Relaxed structures from a DFT study of these cases, among others:
- the reaction HfCl3* + F* + SiCl4(g) → HfCl4* + SiFCl3(g) at a top Hf atom (originally bonded to 6 F) on HfF4(100)
- the etch reaction HfF4(s) + 4 HCl(g) → HfCl4(g) + 4 HF(g) of bulk HfF4 (C2/c)
- the reaction Hf* + 4 F* + 4 SiCl4(g) → Hf vacancy + HfCl4(g) + 4 SiFCl3(g) at a top Hf atom (originally bonded to 6 F) on HfF4(100)
- a top Hf atom (originally bonded to 6 F) carrying 3 Cl (the surface has 3 F fewer) on HfF4(100)
- a top Hf atom (originally bonded to 6 F) carrying 4 Cl (the surface has 4 F fewer) on HfF4(100)
- the reaction Hf* + 4 F* + 4 HCl(g) → Hf vacancy + HfCl4(g) + 4 HF(g) at a top Hf atom (originally bonded to 6 F) on HfF4(100)
- the reaction HfCl3* + F* + HCl(g) → HfCl4* + HF(g) at a top Hf atom (originally bonded to 6 F) on HfF4(100)
- the reaction HfCl4* → Hf vacancy + HfCl4(g) at a top Hf atom (originally bonded to 6 F) on HfF4(100)

They can include metastable forms and reference structures, such as a clean host or a free molecule. Learned potentials proposed many of the starting structures, and made any amorphous part.

A slab (Cl4F124Hf32), relaxed in r2SCAN+rVV10 with the first 54 atoms held:
160
Lattice="12.5099 0 0 -3.1301 12.1119 0 0 0 32.5" pbc="T T F"
F 6.862 3.337 6
F -0.847 4.198 6.009
F -0.958 9.393 6
F 3.844 10.254 6.009
F 12.185 1.041 6.611
F 3.534 3.062 6.595
F 4.365 7.097 6.611
F 8.224 9.118 6.595
F 9.27 5.714 6.898
F 1.45 11.769 6.898
F 7.005 0.626 7.086
F -0.815 6.682 7.086
F 9.272 3.13 7.294
F 1.452 9.186 7.294
Hf 7.364 2.529 7.61
Hf 10.753 4.718 7.566
Hf -0.456 8.585 7.61
Hf 2.933 10.774 7.566
F 1.586 2.205 8.095
F 6.276 8.261 8.095
F 4.196 5.037 8.199
F 8.885 11.093 8.199
F 5.468 2.561 8.308
F 10.158 8.617 8.308
F 11.482 2.902 8.389
F 3.661 8.958 8.389
Hf -0.117 1.059 8.47
Hf 3.429 3.119 8.461
Hf 4.573 7.115 8.47
Hf 8.118 9.175 8.461
F 7.421 4.031 8.985
F -0.319 5.206 9.028
F -0.399 10.087 8.985
F 4.371 11.262 9.028
F 1.973 4.347 9.243
F 6.662 10.404 9.243
F 10.512 0.708 9.254
F 3.602 1.217 9.28
F 8.157 1.512 9.276
F 6.129 6.044 9.302
F 2.691 6.764 9.254
F 8.292 7.274 9.28
F 0.337 7.568 9.277
F -1.691 12.1 9.302
F 9.638 5.04 9.384
F 1.818 11.096 9.384
F 0.243 1.979 10.409
F 4.248 3.604 10.396
Hf 7.881 5.522 10.368
Hf 1.084 5.927 10.354
F 4.932 8.034 10.41
F 8.938 9.661 10.396
Hf 0.06 11.578 10.368
Hf 5.774 11.983 10.354
F 7.144 0.323 11.387
F 6.281 4.603 11.426
F 2.785 5.403 11.417
F -0.674 6.351 11.405
F -1.53 10.649 11.407
F 7.467 11.454 11.408
F 4.67 0.399 11.49
F 2.287 0.919 11.513
F 9.423 1.509 11.533
F 8.656 3.918 11.465
F 0.613 4.208 11.464
F 9.336 6.448 11.522
F 6.971 6.974 11.525
F 1.629 7.568 11.508
F 0.855 9.983 11.478
F 5.297 10.26 11.453
F -0.002 0.388 12.332
Hf 0.908 2.269 12.33
F 2.774 3.084 12.348
Hf 4.384 4.428 12.322
Hf 5.607 8.328 12.335
Hf 9.077 10.481 12.299
F 4.689 6.451 12.369
F 7.477 9.135 12.358
F 11.415 2.587 12.708
F 3.61 8.635 12.707
F 9.856 8.624 12.73
F 5.155 2.578 12.764
F -0.258 8.108 13.049
Hf 5.966 0.707 13.092
F 7.539 2.1 13.103
Hf 9.417 2.891 13.14
F 10.325 4.765 13.072
Hf 10.655 6.771 13.114
Hf 1.62 8.906 13.131
F 2.518 10.808 13.108
F 4.538 11.853 13.836
F 4.006 0.498 13.947
F -0.217 5.761 13.943
F 5.611 9.665 13.933
F -2.119 10.799 13.907
F 7.87 10.985 13.946
F 9.759 1.023 14.029
F 1.611 1.207 14.001
F 0.894 3.581 13.963
F 8.077 4.234 14.043
F 5.681 4.8 13.965
F 3.165 4.863 13.984
F 1.909 7.008 14.016
F 0.266 10.188 14.038
F 8.728 6.61 14.072
F 6.298 7.287 14.063
F 6.086 1.376 15.023
F -1.662 7.529 15.017
F 2.382 9.216 15.045
Hf 6.13 11.347 15.044
F 10.165 3.25 15.063
Hf 1.424 5.23 15.088
Hf 7.126 5.726 15.15
Hf -0.664 11.729 15.058
F 7.071 9.781 16.049
F 0.683 0.003 16.101
F 8.314 0.796 16.116
F 4.498 10.527 16.05
F 2.304 3.664 16.153
F 6.725 3.923 16.181
F -0.184 4.431 16.179
F 0.542 6.806 16.182
F -1.07 10.013 16.216
F 1.119 11.28 16.153
F 2.827 1.15 16.347
F 8.854 5.265 16.275
F 5.373 6.051 16.301
F 10.613 0.089 16.371
F 2.847 6.026 16.381
F 7.436 7.286 16.53
Hf 6.875 2.011 16.955
F 4.85 2.413 16.963
Hf 10.433 4.155 17
Hf -0.896 8.083 16.958
F 9.577 8.469 16.952
Hf 2.664 10.189 16.951
F 3.82 8.397 17.096
F 11.482 2.335 17.181
F 0.997 8.973 17.21
F 6.212 0.076 17.341
F 8.778 2.912 17.254
F 10.893 6.162 17.331
Hf 12.008 0.484 17.791
Hf 2.95 2.525 17.901
Hf 4.063 6.558 17.905
Hf 7.746 8.867 17.878
F 8.99 10.602 18.027
F 1.277 1.208 18.307
F 1.664 3.705 18.67
Cl 6.18 10.492 18.738
F 6.824 2.178 18.817
F -0.979 8.309 18.811
F 2.735 10.09 18.818
F 10.489 4.096 18.868
Cl 4.528 4.371 18.891
Cl 6.019 7.295 19.134
F 3.695 1.446 19.252
Cl 2.325 6.925 19.376
F 8.658 8.32 19.424
F 11.28 0.753 19.491
